Crystal record: Na2Mg3Te4 (P-43m)

The formula and the starting structure were drawn at random, so another structure may well be more stable.

Method
The geometry is from LDA (GPAW, 550 eV cutoff) under symmetry constraints. Single-point runs followed with the hybrid PBE0 (VASP). Values from the machine-learned potential PET-OMAD-S and r2SCAN+rVV10 (VASP) follow a separate relaxation.

Computing times, on virtual CPUs of a shared server
Method | k-points | One run
LDA (GPAW) | 4×4×4 | 1.7 min on 2 CPUs
r2SCAN+rVV10 (VASP) | 4×4×4 | not given
PBE0 (VASP) | 2×2×2 | not given
PET-OMAD-S | n/a | under 1 s on 1 CPU
One run is the wall time to compute the 9-atom cell from scratch, at fixed geometry with those k-points, plus any analysis of its bands, orbitals and charges, which differs between methods.

Spin-orbit coupling is left out of the properties listed below, though the crystal holds Te.

Properties
Band gap (eV): LDA gives 2.11, PBE0 gives 3.79, r2SCAN+rVV10 gives 2.71
Formation energy (eV/atom): LDA gives −0.794, PET-OMAD-S gives −0.784, r2SCAN+rVV10 gives −0.976
Volume per atom (Å³): LDA gives 31.98, PET-OMAD-S gives 33.39, r2SCAN+rVV10 gives 33.33
Bulk modulus (GPa): LDA gives 30, PET-OMAD-S gives 27
Harmonic-mean electron mass (m_e): LDA gives 0.178
Harmonic-mean hole mass (m_e): LDA gives 0.48
Shear modulus (GPa): LDA gives 8, PET-OMAD-S gives 6

In LDA the gap is direct; the valence edge is mainly Te p; the conduction edge is mainly Te s and Mg s.

Stability
At 0 K, LDA finds no imaginary vibration at the zone centre.

Structure
The crystal is cubic (P-43m). Its primitive cell in extended XYZ format, in Å:
9
Lattice="6.6028 0 0 0 6.6028 0 0 0 6.6028" pbc="T T T"
Na 0 0 0
Na 3.301 3.301 3.301
Mg 0 3.301 0
Mg 3.301 0 0
Mg 0 0 3.301
Te 1.629 1.629 1.629
Te 4.974 4.974 1.629
Te 1.629 4.974 4.974
Te 4.974 1.629 4.974